Relaxed structures from a DFT study of a Pt vacancy in a stack of monoclinic HfO2(010) between Pt(111) electrodes

They can include metastable forms and reference structures, such as a clean host or a free molecule. Learned potentials proposed many of the starting structures, and made any amorphous part.

A periodic cell (Hf56O112Pt79), relaxed in r2SCAN:
247
Lattice="10.9768 0 0 3.1423 9.7328 0 -0.1696 0.1661 30.4492" pbc="T T T"
Pt 6.246 4.606 0.008
Pt 11.853 4.761 0.002
Pt 10.562 7.234 0.047
Pt 6.652 9.646 0.028
Pt 7.552 2.186 0.068
Pt 10.303 2.303 0.054
Pt 9.065 4.78 0.068
Pt 5.145 7.141 0.1
Pt 9.337 9.614 0.055
Pt 11.998 9.571 0.099
Pt 3.802 9.657 0.11
Pt 2.347 7.175 0.193
Pt 2.186 3.909 2.244
Pt 0.727 1.513 2.317
Pt 3.471 1.472 2.294
Pt 4.923 3.866 2.252
Pt 7.689 3.876 2.335
Pt 10.426 3.925 2.341
Pt 3.704 6.301 2.312
Pt 6.446 6.306 2.276
Pt 5.161 8.814 2.315
Pt 6.171 1.446 2.399
Pt 8.949 1.465 2.445
Pt 9.171 6.338 2.375
Pt 11.911 6.355 2.408
Pt 7.907 8.763 2.384
Pt 13.383 8.779 2.437
Pt 10.632 8.781 2.466
Pt 3.556 3.022 4.547
Pt 5.05 5.468 4.541
Pt 2.097 0.618 4.647
Pt 6.308 3.019 4.585
Pt 11.793 3.047 4.604
Pt 2.318 5.465 4.597
Pt 7.799 5.499 4.596
Pt 3.781 7.911 4.63
Pt 6.513 7.922 4.573
Pt 4.815 0.591 4.715
Pt 10.334 0.619 4.7
Pt 9.059 3.061 4.678
Pt 10.543 5.485 4.685
Pt 9.286 7.931 4.679
Pt 12.04 7.915 4.73
Pt 7.588 0.617 4.758
Pt 3.672 4.624 6.79
Pt 6.464 4.638 6.767
Pt 5.184 7.083 6.808
Pt 4.889 2.161 6.919
Pt 11.904 4.627 6.914
Pt 7.945 7.077 6.872
Pt 3.846 9.474 6.924
Pt 2.202 2.152 6.953
Pt 7.729 2.236 6.966
Pt 10.435 2.198 6.972
Pt 9.178 4.627 6.973
Pt 2.445 7.054 7.006
Pt 10.653 7.082 6.984
Pt 9.338 9.514 7.034
Pt 6.609 9.51 7.063
Pt 12.094 9.498 7.067
Pt 2.369 3.868 9.049
Pt 5.117 3.875 8.954
Pt 0.703 1.266 9.133
Pt 6.404 1.504 9.125
Pt 6.529 6.224 9.074
Pt 3.775 6.277 9.23
Pt 5.163 8.604 9.222
Pt 12.024 6.293 9.331
Pt 7.892 8.498 9.281
Pt 10.688 8.708 9.314
Pt 10.611 3.835 9.43
Pt 7.903 3.941 9.355
Pt 9.373 6.211 9.463
Pt 13.437 8.656 9.478
Pt 9.042 1.4 9.597
O 3.55 0.618 11.033
O 0.897 1.192 11.149
O 6.273 1.814 11.095
O 2.496 3.606 11.056
O 4.392 5.996 11.187
O 7.543 4.371 11.4
O 7.799 7.921 11.398
O 10.289 8.871 11.38
Hf 11.593 3.039 11.753
Hf 6.37 6.145 11.808
Hf 12.347 8.847 11.925
Hf 5.266 0.277 11.954
Hf 7.899 2.511 12.211
Hf 9.586 7.002 12.219
Hf 5.269 9.688 12.232
Hf 3.504 4.649 12.446
O 11.676 7.177 12.732
O 9.951 2.478 12.818
O 5.491 4.799 13.061
O 5.459 7.756 13.24
O 3.043 9.037 13.184
O 8.528 0.482 13.313
O 1.484 4.123 13.336
O 3.776 0.149 13.441
O 7.783 6.454 13.399
O 6.198 1.618 13.454
O 10.081 5.431 13.459
O 1.411 1.415 13.553
O 3.852 3.015 13.603
O 9.249 8.581 13.62
O 3.008 6.1 13.72
O 7.767 3.519 13.931
Hf 10.394 1.076 14.324
Hf 11.955 5.864 14.378
Hf 5.713 3.397 14.535
Hf 7.293 8.236 14.507
Hf 3.859 7.59 14.781
Hf 7.002 0.289 14.916
Hf 2.315 2.706 14.915
Hf 8.586 5.108 14.906
O 12.79 7.471 15.418
O 11.209 2.559 15.505
O 6.534 4.974 15.606
O 8.203 9.727 15.703
O 8.896 0.834 15.859
O 10.493 5.677 15.943
O 5.744 8.1 15.89
O 3.425 9.374 15.897
O 1.852 4.49 15.967
O 8.134 6.897 16.028
O 6.546 2.019 16.07
O 4.215 3.239 16.052
O 2.624 1.281 16.328
O 4.147 6.224 16.335
O 10.498 8.574 16.323
O 8.894 3.776 16.434
Hf 10.919 3.888 17.027
Hf 12.495 8.756 16.965
Hf 4.642 1.422 17.078
Hf 6.188 6.318 17.051
Hf 4.93 9.511 17.447
Hf 8.094 2.238 17.503
Hf 3.376 4.672 17.468
Hf 9.674 7.087 17.477
O 10.119 2.346 18.134
O 11.714 7.214 18.097
O 5.381 4.816 18.174
O 6.938 9.65 18.172
O 1.477 4.079 18.495
O 7.738 6.514 18.534
O 3.043 8.945 18.46
O 8.521 0.42 18.559
O 6.165 1.644 18.571
O 3.818 2.861 18.62
O 10.104 5.302 18.602
O 5.376 7.73 18.581
O 1.48 1.134 18.939
O 7.743 3.574 18.985
O 3.047 6.009 18.977
O 9.343 8.436 18.973
Hf 10.43 0.989 19.608
Hf 5.714 3.45 19.646
Hf 11.999 5.881 19.615
Hf 7.3 8.303 19.637
Hf 6.985 0.254 20.063
Hf 2.287 2.66 20.055
Hf 8.558 5.121 20.078
Hf 3.849 7.547 20.052
O 11.243 2.518 20.72
O 12.785 7.434 20.714
O 8.108 9.838 20.743
O 6.534 4.972 20.759
O 8.888 0.817 21.078
O 4.193 3.26 21.117
O 10.463 5.717 21.109
O 5.767 8.118 21.096
O 6.525 2.03 21.25
O 1.824 4.466 21.16
O 8.111 6.903 21.217
O 3.417 9.345 21.163
O 2.644 1.307 21.547
O 8.903 3.728 21.516
O 4.178 6.197 21.538
O 10.43 8.656 21.595
Hf 4.65 1.462 22.248
Hf 10.893 3.887 22.186
Hf 6.195 6.343 22.226
Hf 12.473 8.781 22.214
Hf 3.351 4.65 22.623
Hf 4.953 9.521 22.645
Hf 8.074 2.214 22.682
Hf 9.657 7.129 22.677
O 10.1 2.367 23.324
O 11.68 7.249 23.348
O 5.343 4.841 23.357
O 7.018 9.648 23.358
O 3.803 2.872 23.718
O 1.441 4.069 23.694
O 10.077 5.3 23.705
O 7.745 6.596 23.737
O 5.386 7.728 23.723
O 3.036 8.918 23.663
O 8.503 0.43 23.757
O 6.174 1.622 23.851
O 7.68 3.668 24.005
O 1.513 1.124 24.135
O 2.986 6.01 24.099
O 9.419 8.395 24.33
Hf 10.436 0.987 24.776
Hf 5.681 3.459 24.79
Hf 11.963 5.842 24.77
Hf 7.357 8.368 24.865
Hf 8.517 5.159 25.159
Hf 3.892 7.48 25.173
Hf 2.311 2.686 25.27
Hf 7.048 0.24 25.436
O 6.563 4.954 25.88
O 11.285 2.425 25.957
O 12.864 7.184 26.136
O 8.178 9.826 26.058
O 8.934 0.71 26.197
O 4.207 3.127 26.206
O 10.359 5.679 26.179
O 5.761 8.12 26.187
O 3.424 9.214 26.228
O 8.915 3.55 26.325
O 1.75 4.423 26.364
O 4.249 6.039 26.634
O 8.085 6.895 26.591
O 6.56 2.021 26.727
O 2.608 1.337 26.765
O 10.597 8.527 27.071
Hf 10.697 3.791 27.319
Hf 6.199 6.307 27.416
Hf 4.565 1.527 27.457
Hf 12.671 8.947 27.453
Hf 4.99 9.434 27.735
Hf 2.617 5.644 27.798
Hf 9.79 6.829 27.91
Hf 7.76 3.184 27.994
O 6.302 4.573 28.415
O 8.93 4.97 28.38
O 11.494 5.43 28.382
O 9.694 2.491 28.497
O 5.039 7.539 28.55
O 6.887 9.643 28.464
O 2.196 7.391 28.623
O 3.218 9.864 28.562
Pt 4.693 2.401 30.129
Pt 3.391 4.8 30.202
Pt 1.962 2.482 30.325
Pt 7.722 7.351 30.387

A periodic cell (Hf56O112Pt79), relaxed in r2SCAN:
247
Lattice="10.9768 0 0 3.1423 9.7328 0 -0.1696 0.1661 30.4492" pbc="T T T"
Pt 10.301 2.302 0.047
Pt 9.068 4.783 0.048
Pt 10.581 7.237 0.04
Pt 6.656 9.635 0.035
Pt 9.343 9.609 0.032
Pt 7.558 2.178 0.06
Pt 5.154 7.128 0.1
Pt 12.005 9.566 0.069
Pt 3.806 9.661 0.114
Pt 2.367 7.175 0.191
Pt 2.205 3.908 2.244
Pt 4.942 3.859 2.244
Pt 0.749 1.509 2.317
Pt 3.49 1.468 2.314
Pt 7.712 3.879 2.308
Pt 10.449 3.927 2.32
Pt 3.737 6.306 2.301
Pt 6.475 6.312 2.261
Pt 9.195 6.351 2.338
Pt 5.19 8.814 2.321
Pt 6.19 1.447 2.385
Pt 8.969 1.471 2.429
Pt 11.938 6.366 2.397
Pt 7.933 8.768 2.386
Pt 13.409 8.78 2.435
Pt 10.658 8.798 2.458
Pt 5.083 5.492 4.52
Pt 7.835 5.525 4.546
Pt 3.6 3.036 4.556
Pt 6.346 3.042 4.567
Pt 9.1 3.075 4.645
Pt 11.831 3.058 4.596
Pt 2.369 5.491 4.575
Pt 10.607 5.519 4.626
Pt 3.824 7.934 4.644
Pt 6.546 7.94 4.583
Pt 2.141 0.63 4.67
Pt 4.866 0.618 4.739
Pt 7.617 0.622 4.737
Pt 10.364 0.626 4.686
Pt 9.31 7.95 4.662
Pt 12.085 7.936 4.734
Pt 6.506 4.688 6.731
Pt 3.725 4.681 6.771
Pt 9.26 4.682 6.837
Pt 5.198 7.142 6.838
Pt 2.283 2.2 6.935
Pt 7.736 2.223 6.904
Pt 10.503 2.236 6.945
Pt 11.96 4.668 6.888
Pt 7.952 7.136 6.863
Pt 10.687 7.133 6.934
Pt 3.902 9.506 6.944
Pt 4.957 2.205 6.961
Pt 2.479 7.096 7.038
Pt 6.639 9.522 7.103
Pt 12.135 9.509 7.057
Pt 9.356 9.559 7.083
Pt 2.354 3.935 9.024
Pt 5.1 3.951 8.977
Pt 0.877 1.269 9.107
Pt 7.864 3.921 9.079
Pt 6.508 6.253 9.064
Pt 9.308 6.258 9.207
Pt 9.16 1.483 9.329
Pt 6.446 1.623 9.291
Pt 3.721 6.316 9.277
Pt 11.979 6.331 9.321
Pt 7.716 8.561 9.349
Pt 10.705 8.75 9.267
Pt 10.56 3.879 9.47
Pt 5.102 8.583 9.546
Pt 13.431 8.731 9.578
O 4.776 0.716 10.164
O 2.577 3.692 11.025
O 1.324 1.301 11.093
O 4.337 6.106 11.243
O 6.804 1.928 11.33
O 7.812 7.906 11.403
O 10.301 8.773 11.362
O 8.108 5.16 11.578
Hf 11.712 3.063 11.698
Hf 6.335 6.309 11.843
Hf 8.311 3.164 11.856
Hf 5.586 0.303 12.01
Hf 12.286 8.719 11.991
Hf 9.463 6.839 12.194
Hf 4.989 9.514 12.281
Hf 3.547 4.682 12.444
O 10.029 2.38 12.686
O 11.639 7.021 12.7
O 5.585 4.69 12.878
O 6.873 9.782 12.987
O 3.099 8.999 13.135
O 1.478 4.095 13.327
O 5.404 7.691 13.326
O 8.574 0.263 13.464
O 10.029 5.349 13.512
O 7.718 6.546 13.532
O 1.4 1.308 13.636
O 6.009 1.473 13.617
O 3.842 3.021 13.592
O 9.258 8.546 13.618
O 7.796 3.498 13.796
O 3.008 6.056 13.781
Hf 10.366 1.052 14.355
Hf 11.919 5.821 14.404
Hf 5.739 3.333 14.454
Hf 7.269 8.325 14.481
Hf 7.022 0.27 14.936
Hf 2.301 2.701 14.905
Hf 8.522 5.099 14.931
Hf 3.827 7.541 14.862
O 12.742 7.458 15.422
O 11.154 2.586 15.469
O 6.489 4.94 15.569
O 8.128 9.745 15.667
O 8.891 0.848 15.924
O 5.722 8.105 15.896
O 3.385 9.362 15.892
O 4.202 3.225 16.025
O 1.827 4.472 15.974
O 10.457 5.676 15.966
O 6.542 2.018 16.083
O 8.085 6.905 16.058
O 2.589 1.289 16.336
O 4.13 6.214 16.375
O 10.449 8.584 16.377
O 8.849 3.774 16.451
Hf 10.887 3.878 17.038
Hf 6.185 6.304 17.043
Hf 12.46 8.746 16.995
Hf 4.63 1.434 17.073
Hf 8.072 2.219 17.519
Hf 3.364 4.635 17.477
Hf 9.638 7.067 17.493
Hf 4.921 9.505 17.455
O 10.109 2.332 18.138
O 11.693 7.195 18.108
O 5.379 4.789 18.166
O 6.926 9.645 18.167
O 1.462 4.06 18.497
O 7.718 6.492 18.548
O 3.031 8.932 18.459
O 8.508 0.401 18.584
O 6.15 1.629 18.575
O 3.804 2.843 18.618
O 10.087 5.281 18.614
O 5.366 7.714 18.577
O 1.468 1.117 18.953
O 7.734 3.553 19.011
O 3.038 5.983 18.981
O 9.324 8.416 18.994
Hf 10.418 0.977 19.62
Hf 11.986 5.864 19.623
Hf 7.283 8.296 19.638
Hf 5.707 3.439 19.654
Hf 6.967 0.24 20.077
Hf 2.272 2.646 20.065
Hf 8.544 5.109 20.092
Hf 3.837 7.529 20.052
O 11.23 2.507 20.726
O 12.774 7.421 20.715
O 8.088 9.83 20.748
O 6.518 4.961 20.766
O 8.877 0.807 21.091
O 4.179 3.247 21.116
O 10.451 5.707 21.116
O 5.751 8.107 21.096
O 1.811 4.452 21.165
O 8.096 6.894 21.225
O 3.404 9.33 21.165
O 6.512 2.017 21.256
O 8.89 3.719 21.53
O 4.164 6.186 21.541
O 2.628 1.298 21.555
O 10.419 8.646 21.604
Hf 10.881 3.876 22.196
Hf 6.183 6.335 22.232
Hf 12.464 8.768 22.219
Hf 4.638 1.452 22.255
Hf 3.34 4.64 22.628
Hf 8.062 2.201 22.691
Hf 9.645 7.118 22.683
Hf 4.94 9.508 22.651
O 10.09 2.355 23.331
O 5.332 4.829 23.358
O 11.67 7.237 23.35
O 7.006 9.637 23.361
O 3.793 2.861 23.72
O 1.432 4.06 23.699
O 10.067 5.29 23.709
O 7.734 6.587 23.741
O 5.374 7.717 23.725
O 3.026 8.908 23.667
O 8.494 0.416 23.766
O 6.163 1.611 23.854
O 7.67 3.657 24.009
O 1.503 1.113 24.139
O 2.979 6 24.103
O 9.41 8.384 24.334
Hf 10.427 0.976 24.785
Hf 5.674 3.451 24.794
Hf 11.955 5.835 24.775
Hf 7.349 8.359 24.869
Hf 8.508 5.149 25.162
Hf 3.881 7.47 25.182
Hf 2.302 2.676 25.273
Hf 7.041 0.228 25.442
O 6.555 4.948 25.879
O 11.279 2.415 25.959
O 12.856 7.175 26.137
O 8.171 9.816 26.063
O 8.925 0.704 26.206
O 4.198 3.122 26.209
O 10.351 5.675 26.181
O 5.752 8.112 26.188
O 3.413 9.205 26.234
O 8.914 3.538 26.319
O 1.741 4.413 26.367
O 4.245 6.03 26.64
O 8.077 6.888 26.589
O 6.553 2.014 26.72
O 2.603 1.328 26.763
O 10.59 8.518 27.07
Hf 10.695 3.789 27.318
Hf 6.197 6.299 27.423
Hf 4.559 1.522 27.46
Hf 12.661 8.944 27.47
Hf 4.984 9.427 27.734
Hf 2.615 5.632 27.8
Hf 9.776 6.826 27.912
Hf 7.762 3.166 27.986
O 6.303 4.556 28.405
O 8.933 4.955 28.368
O 11.493 5.428 28.385
O 9.7 2.479 28.49
O 6.876 9.645 28.47
O 2.21 7.382 28.619
O 5.041 7.536 28.55
O 3.221 9.86 28.567
Pt 4.695 2.393 30.128
Pt 3.399 4.791 30.202
Pt 1.969 2.475 30.338
Pt 7.739 7.355 30.348
Pt 6.088 4.76 30.444
Pt 11.688 4.923 30.443
